Relaxed structures from a DFT study of C2H4 adsorbed on fluorinated α-Al2O3(0001), with 15.3 bridging F per nm²

They can include metastable forms and reference structures, such as a clean host or a free molecule. Learned potentials proposed many of the starting structures, and made any amorphous part.

The free adsorbate (C2H4), relaxed in r2SCAN+rVV10:
6
C2H4
C 0.647 0.039 0.135
C -0.647 -0.039 -0.135
H 1.303 0.706 -0.411
H 1.102 -0.562 0.913
H -1.302 -0.708 0.409
H -1.103 0.564 -0.911

A slab (Al42C2F42H4O42), relaxed in r2SCAN+rVV10 with the first 28 atoms held:
132
Lattice="12.5758 0 0 -6.2879 10.891 0 0 0 27" pbc="T T F"
F 10.91 0.639 5
F 1.387 1.123 5.001
F 3.873 1.349 5.001
F 6.419 2.195 5.001
F 9.472 2.679 5
F -0.618 2.905 5
F 1.928 3.751 5
F 4.981 4.235 5
F 7.466 4.461 5
F -2.563 5.307 5
F 0.489 5.791 5
F 2.975 6.017 5
F 5.521 6.863 5
F -4.002 7.347 5
F -1.516 7.573 5
F 1.03 8.419 5.001
F 4.082 8.903 5
F 6.568 9.129 5
F -3.462 9.975 5
F -0.409 10.459 5
F 2.077 10.684 5
Al 5.391 1.038 5.824
Al 0.899 2.593 5.824
Al 8.984 4.149 5.824
Al 4.492 5.705 5.824
Al 0.001 7.261 5.824
Al -4.49 8.817 5.824
Al 3.594 10.373 5.824
Al 2.696 0.519 6.153
Al 10.78 2.074 6.153
Al 6.289 3.631 6.153
Al 1.797 5.186 6.152
Al -2.694 6.742 6.152
Al 5.391 8.298 6.152
Al 0.899 9.855 6.153
O 4.28 0.077 7.066
O 6.778 0.556 7.067
O 9.605 0.924 7.066
O -0.211 1.632 7.066
O 2.287 2.112 7.066
O 5.113 2.48 7.066
O 7.873 3.188 7.067
O 10.371 3.668 7.066
O 0.622 4.036 7.066
O 3.381 4.744 7.066
O 5.88 5.224 7.066
O 8.707 5.592 7.065
O -1.11 6.299 7.066
O 1.388 6.779 7.066
O 4.215 7.148 7.066
O 6.975 7.856 7.066
O -3.103 8.336 7.066
O -0.276 8.703 7.066
O 2.483 9.412 7.066
O 4.982 9.891 7.066
O -4.767 10.259 7.066
Al 0.001 0 7.88
Al 8.085 1.556 7.886
Al 3.594 3.112 7.88
Al -0.898 4.667 7.881
Al 7.187 6.224 7.88
Al 2.696 7.78 7.88
Al -1.795 9.336 7.88
Al 5.391 1.038 8.425
Al 0.9 2.593 8.425
Al 8.983 4.148 8.426
Al 4.492 5.706 8.425
Al 0 7.26 8.425
Al -4.49 8.817 8.425
Al 3.594 10.373 8.426
O 8.362 0.113 9.242
O 11.191 0.482 9.239
O 1.114 0.961 9.242
O 3.871 1.669 9.242
O 6.697 2.038 9.243
O 9.197 2.517 9.242
O -0.621 3.224 9.241
O 2.206 3.594 9.242
O 4.706 4.073 9.242
O 7.462 4.783 9.239
O -2.286 5.149 9.242
O 0.214 5.628 9.242
O 2.972 6.336 9.242
O 5.798 6.707 9.241
O 8.299 7.185 9.242
O -1.52 7.891 9.241
O 1.307 8.261 9.241
O 3.807 8.741 9.242
O 6.566 9.448 9.242
O -3.184 9.818 9.242
O -0.686 10.294 9.239
Al 2.697 0.519 10.162
Al 10.78 2.074 10.16
Al 6.29 3.632 10.159
Al 1.797 5.186 10.163
Al -2.695 6.741 10.162
Al 5.39 8.299 10.162
Al 0.898 9.854 10.157
Al 0.002 0.001 10.475
Al 8.085 1.557 10.489
Al 3.595 3.112 10.476
Al -0.898 4.667 10.476
Al 7.186 6.224 10.475
Al 2.695 7.78 10.475
Al -1.796 9.334 10.475
F 7.044 0.397 11.3
F 9.608 1.234 11.303
F -0.482 1.469 11.309
F 2.568 1.957 11.312
F 5.11 2.799 11.312
F 7.603 3.037 11.3
F -1.926 3.511 11.311
F 0.617 4.355 11.311
F 3.108 4.58 11.311
F 6.156 5.071 11.309
F 8.7 5.91 11.31
F -1.384 6.135 11.311
F 1.667 6.625 11.311
F 4.209 7.468 11.312
F 6.701 7.692 11.311
F -2.824 8.18 11.311
F -0.281 9.019 11.308
F 2.208 9.248 11.311
F 5.261 9.737 11.311
F -4.771 10.578 11.311
F -2.279 10.803 11.311
H 6.383 1.465 13.817
H 2.059 10.869 13.875
C 8.401 1.006 14.215
C 7.345 1.805 14.185
H 7.401 2.835 14.52
H 9.364 1.349 14.576

A slab (Al42C2F42H4O42), relaxed in r2SCAN+rVV10 with the first 28 atoms held:
132
Lattice="12.5758 0 0 -6.2879 10.891 0 0 0 27" pbc="T T F"
F 10.91 0.639 5
F 1.387 1.123 5.001
F 3.873 1.349 5.001
F 6.419 2.195 5.001
F 9.472 2.679 5
F -0.618 2.905 5
F 1.928 3.751 5
F 4.981 4.235 5
F 7.466 4.461 5
F -2.563 5.307 5
F 0.489 5.791 5
F 2.975 6.017 5
F 5.521 6.863 5
F -4.002 7.347 5
F -1.516 7.573 5
F 1.03 8.419 5.001
F 4.082 8.903 5
F 6.568 9.129 5
F -3.462 9.975 5
F -0.409 10.459 5
F 2.077 10.684 5
Al 5.391 1.038 5.824
Al 0.899 2.593 5.824
Al 8.984 4.149 5.824
Al 4.492 5.705 5.824
Al 0.001 7.261 5.824
Al -4.49 8.817 5.824
Al 3.594 10.373 5.824
Al 2.696 0.519 6.153
Al 10.78 2.075 6.152
Al 6.288 3.631 6.153
Al 1.798 5.186 6.153
Al -2.694 6.742 6.152
Al 5.39 8.298 6.152
Al 0.899 9.854 6.153
O 4.28 0.076 7.066
O 6.778 0.556 7.066
O 9.605 0.924 7.066
O -0.212 1.632 7.066
O 2.287 2.112 7.067
O 5.113 2.48 7.067
O 7.874 3.188 7.066
O 10.372 3.668 7.066
O 0.622 4.036 7.066
O 3.382 4.744 7.067
O 5.88 5.224 7.066
O 8.707 5.592 7.066
O -1.11 6.3 7.066
O 1.388 6.78 7.066
O 4.215 7.148 7.066
O 6.975 7.856 7.066
O -3.103 8.335 7.066
O -0.277 8.703 7.066
O 2.483 9.412 7.066
O 4.982 9.891 7.066
O -4.768 10.259 7.066
Al 0.001 0 7.881
Al 8.085 1.556 7.88
Al 3.594 3.112 7.887
Al -0.897 4.668 7.88
Al 7.187 6.224 7.88
Al 2.696 7.779 7.88
Al -1.796 9.336 7.881
Al 5.39 1.038 8.426
Al 0.9 2.593 8.426
Al 8.984 4.149 8.425
Al 4.491 5.704 8.426
Al 0 7.262 8.425
Al -4.491 8.817 8.426
Al 3.594 10.372 8.426
O 8.362 0.112 9.243
O 11.188 0.482 9.242
O 1.111 0.96 9.242
O 3.87 1.669 9.243
O 6.7 2.038 9.239
O 9.198 2.517 9.242
O -0.62 3.224 9.242
O 2.206 3.594 9.242
O 4.706 4.074 9.243
O 7.464 4.78 9.242
O -2.285 5.15 9.242
O 0.214 5.629 9.241
O 2.971 6.339 9.239
O 5.799 6.705 9.243
O 8.299 7.185 9.242
O -1.519 7.892 9.243
O 1.307 8.263 9.242
O 3.808 8.741 9.243
O 6.565 9.447 9.243
O -3.184 9.818 9.242
O -0.684 10.297 9.243
Al 2.695 0.519 10.161
Al 10.781 2.075 10.163
Al 6.29 3.629 10.16
Al 1.797 5.187 10.159
Al -2.694 6.742 10.163
Al 5.39 8.297 10.164
Al 0.899 9.855 10.163
Al 0 -0.001 10.476
Al 8.087 1.556 10.475
Al 3.596 3.114 10.49
Al -0.897 4.668 10.476
Al 7.187 6.222 10.476
Al 2.694 7.78 10.475
Al -1.796 9.336 10.476
F 7.057 0.403 11.312
F 9.6 1.243 11.312
F -0.485 1.467 11.312
F 2.559 1.955 11.307
F 5.12 2.786 11.298
F 7.603 3.025 11.309
F -1.924 3.513 11.312
F 0.617 4.356 11.311
F 3.109 4.593 11.3
F 6.16 5.066 11.313
F 8.701 5.91 11.311
F -1.383 6.136 11.311
F 1.664 6.627 11.309
F 4.208 7.465 11.312
F 6.699 7.689 11.313
F -2.824 8.181 11.312
F -0.282 9.024 11.312
F 2.209 9.248 11.312
F 5.26 9.735 11.312
F -4.773 10.577 11.311
F -2.283 10.804 11.313
H 5.351 3.601 14.136
H 3.621 1.851 14.229
C 3.365 2.904 14.234
C 4.296 3.846 14.184
H 4.041 4.899 14.181
H 2.31 3.148 14.273

A slab (Al42C2F42H4O42), relaxed in r2SCAN+rVV10 with the first 28 atoms held:
132
Lattice="12.5758 0 0 -6.2879 10.891 0 0 0 27" pbc="T T F"
F 10.91 0.639 5
F 1.387 1.123 5.001
F 3.873 1.349 5.001
F 6.419 2.195 5.001
F 9.472 2.679 5
F -0.618 2.905 5
F 1.928 3.751 5
F 4.981 4.235 5
F 7.466 4.461 5
F -2.563 5.307 5
F 0.489 5.791 5
F 2.975 6.017 5
F 5.521 6.863 5
F -4.002 7.347 5
F -1.516 7.573 5
F 1.03 8.419 5.001
F 4.082 8.903 5
F 6.568 9.129 5
F -3.462 9.975 5
F -0.409 10.459 5
F 2.077 10.684 5
Al 5.391 1.038 5.824
Al 0.899 2.593 5.824
Al 8.984 4.149 5.824
Al 4.492 5.705 5.824
Al 0.001 7.261 5.824
Al -4.49 8.817 5.824
Al 3.594 10.373 5.824
Al 2.696 0.519 6.153
Al 10.78 2.075 6.152
Al 6.289 3.631 6.153
Al 1.797 5.186 6.152
Al -2.694 6.743 6.152
Al 5.391 8.298 6.152
Al 0.899 9.854 6.153
O 4.28 0.076 7.067
O 6.779 0.556 7.066
O 9.605 0.924 7.066
O -0.212 1.632 7.066
O 2.287 2.112 7.066
O 5.114 2.48 7.066
O 7.873 3.188 7.066
O 10.371 3.668 7.066
O 0.622 4.036 7.066
O 3.382 4.744 7.066
O 5.88 5.224 7.066
O 8.707 5.591 7.065
O -1.11 6.3 7.066
O 1.389 6.779 7.065
O 4.215 7.147 7.066
O 6.974 7.856 7.065
O -3.103 8.336 7.066
O -0.276 8.703 7.066
O 2.484 9.412 7.066
O 4.982 9.892 7.066
O -4.768 10.259 7.066
Al 0.001 0 7.88
Al 8.085 1.556 7.881
Al 3.594 3.112 7.88
Al -0.898 4.668 7.88
Al 7.187 6.224 7.88
Al 2.695 7.779 7.88
Al -1.796 9.335 7.886
Al 5.39 1.037 8.426
Al 0.899 2.594 8.425
Al 8.983 4.148 8.425
Al 4.492 5.705 8.425
Al 0.001 7.262 8.426
Al -4.49 8.817 8.425
Al 3.594 10.372 8.425
O 8.362 0.113 9.241
O 11.189 0.482 9.242
O 1.112 0.961 9.242
O 3.869 1.671 9.239
O 6.697 2.038 9.242
O 9.197 2.517 9.242
O -0.621 3.225 9.242
O 2.205 3.595 9.242
O 4.706 4.074 9.242
O 7.463 4.779 9.241
O -2.286 5.149 9.241
O 0.214 5.629 9.242
O 2.972 6.336 9.242
O 5.799 6.706 9.242
O 8.297 7.183 9.238
O -1.519 7.892 9.242
O 1.31 8.261 9.24
O 3.809 8.741 9.242
O 6.566 9.448 9.242
O -3.184 9.817 9.242
O -0.684 10.296 9.242
Al 2.697 0.52 10.16
Al 10.78 2.075 10.163
Al 6.288 3.63 10.163
Al 1.797 5.187 10.163
Al -2.695 6.742 10.157
Al 5.391 8.298 10.162
Al 0.9 9.853 10.161
Al 0.002 0 10.476
Al 8.085 1.555 10.476
Al 3.593 3.113 10.475
Al -0.898 4.668 10.475
Al 7.187 6.222 10.475
Al 2.697 7.78 10.475
Al -1.795 9.336 10.488
F 7.057 0.399 11.311
F 9.6 1.243 11.311
F -0.485 1.468 11.311
F 2.563 1.959 11.309
F 5.107 2.798 11.311
F 7.599 3.023 11.311
F -1.926 3.513 11.311
F 0.616 4.356 11.312
F 3.107 4.581 11.311
F 6.158 5.068 11.311
F 8.701 5.908 11.308
F -1.386 6.137 11.311
F 1.667 6.626 11.311
F 4.211 7.466 11.311
F 6.703 7.691 11.311
F -2.838 8.176 11.3
F -0.273 9.013 11.303
F 2.213 9.248 11.309
F 5.263 9.736 11.312
F -4.771 10.578 11.312
F -2.278 10.816 11.301
H -1.609 7.706 13.831
H -3.496 9.288 13.796
C -1.51 8.718 14.209
C -2.526 9.569 14.19
H -0.538 8.999 14.597
H -2.426 10.582 14.563

A slab (Al42C2F42H4O42), relaxed in r2SCAN+rVV10 with the first 28 atoms held:
132
Lattice="12.5758 0 0 -6.2879 10.891 0 0 0 27" pbc="T T F"
F 10.91 0.639 5
F 1.387 1.123 5.001
F 3.873 1.349 5.001
F 6.419 2.195 5.001
F 9.472 2.679 5
F -0.618 2.905 5
F 1.928 3.751 5
F 4.981 4.235 5
F 7.466 4.461 5
F -2.563 5.307 5
F 0.489 5.791 5
F 2.975 6.017 5
F 5.521 6.863 5
F -4.002 7.347 5
F -1.516 7.573 5
F 1.03 8.419 5.001
F 4.082 8.903 5
F 6.568 9.129 5
F -3.462 9.975 5
F -0.409 10.459 5
F 2.077 10.684 5
Al 5.391 1.038 5.824
Al 0.899 2.593 5.824
Al 8.984 4.149 5.824
Al 4.492 5.705 5.824
Al 0.001 7.261 5.824
Al -4.49 8.817 5.824
Al 3.594 10.373 5.824
Al 2.696 0.519 6.153
Al 10.78 2.074 6.152
Al 6.289 3.631 6.153
Al 1.797 5.186 6.152
Al -2.694 6.742 6.152
Al 5.391 8.299 6.152
Al 0.899 9.854 6.153
O 4.28 0.076 7.066
O 6.779 0.556 7.066
O 9.605 0.924 7.066
O -0.212 1.632 7.066
O 2.287 2.112 7.066
O 5.114 2.48 7.066
O 7.873 3.188 7.066
O 10.371 3.668 7.065
O 0.622 4.036 7.066
O 3.381 4.744 7.066
O 5.88 5.224 7.066
O 8.706 5.592 7.066
O -1.11 6.3 7.066
O 1.389 6.779 7.066
O 4.215 7.147 7.066
O 6.975 7.856 7.065
O -3.103 8.335 7.065
O -0.276 8.703 7.066
O 2.483 9.412 7.066
O 4.981 9.891 7.066
O -4.768 10.259 7.066
Al 0 0 7.884
Al 8.086 1.556 7.881
Al 3.594 3.112 7.88
Al -0.897 4.667 7.88
Al 7.187 6.224 7.881
Al 2.696 7.78 7.881
Al -1.796 9.335 7.88
Al 5.391 1.037 8.425
Al 0.899 2.593 8.425
Al 8.983 4.15 8.425
Al 4.492 5.705 8.426
Al 0.001 7.26 8.426
Al -4.491 8.817 8.426
Al 3.594 10.372 8.426
O 8.362 0.113 9.242
O 11.188 0.482 9.241
O 1.113 0.962 9.242
O 3.871 1.668 9.241
O 6.697 2.038 9.242
O 9.197 2.517 9.241
O -0.622 3.226 9.24
O 2.206 3.594 9.242
O 4.706 4.073 9.242
O 7.463 4.78 9.242
O -2.286 5.151 9.242
O 0.215 5.629 9.243
O 2.972 6.335 9.242
O 5.799 6.706 9.242
O 8.299 7.185 9.242
O -1.519 7.891 9.242
O 1.308 8.261 9.242
O 3.807 8.74 9.242
O 6.564 9.448 9.241
O -3.181 9.817 9.239
O -0.683 10.296 9.242
Al 2.696 0.517 10.16
Al 10.78 2.074 10.161
Al 6.289 3.631 10.163
Al 1.798 5.186 10.162
Al -2.694 6.743 10.163
Al 5.391 8.299 10.163
Al 0.9 9.854 10.163
Al 0.002 0.001 10.482
Al 8.085 1.556 10.476
Al 3.595 3.111 10.475
Al -0.899 4.668 10.475
Al 7.187 6.224 10.476
Al 2.696 7.779 10.476
Al -1.795 9.335 10.475
F 7.057 0.401 11.311
F 9.6 1.243 11.311
F -0.486 1.474 11.303
F 2.567 1.956 11.311
F 5.108 2.798 11.311
F 7.6 3.024 11.311
F -1.927 3.514 11.31
F 0.616 4.353 11.312
F 3.106 4.577 11.313
F 6.158 5.069 11.311
F 8.701 5.911 11.311
F -1.383 6.136 11.311
F 1.667 6.623 11.311
F 4.21 7.466 11.311
F 6.701 7.692 11.311
F -2.824 8.181 11.311
F -0.281 9.022 11.311
F 2.21 9.247 11.311
F 5.26 9.736 11.312
F -4.765 10.566 11.298
F -2.28 10.804 11.311
H 1.049 2.584 13.562
H 2.55 0.661 13.884
C 0.757 1.73 14.162
C 1.565 0.694 14.334
H -0.23 1.762 14.608
H -5.016 10.727 14.929
